Relaxed structures from a DFT study of Nb3P (P42/n)

They can include metastable forms and reference structures, such as a clean host or a free molecule. Learned potentials proposed many of the starting structures, and made any amorphous part.

A crystal (Nb3P), relaxed in rev-vdW-DF2:
{"group": "P4_2/n", "origin": 2, "cell": {"a": 10.146, "c": 5.081}, "sites": [["Nb", "8g", 0.0382, 0.9437, 0.7588], ["Nb", "8g", 0.1043, 0.2599, 0.9864], ["Nb", "8g", 0.1547, 0.8366, 0.2708], ["P", "8g", 0.0431, 0.2699, 0.4832]]}

A crystal (Nb3P), relaxed in rev-vdW-DF2:
{"group": "I-4", "cell": {"a": 10.183, "c": 5.06}, "sites": [["Nb", "8g", 0.0165, 0.6421, 0.4855], ["Nb", "8g", 0.0839, 0.0983, 0.2572], ["Nb", "8g", 0.1889, 0.217, 0.7564], ["P", "8g", 0.0291, 0.7076, 0.9848]]}
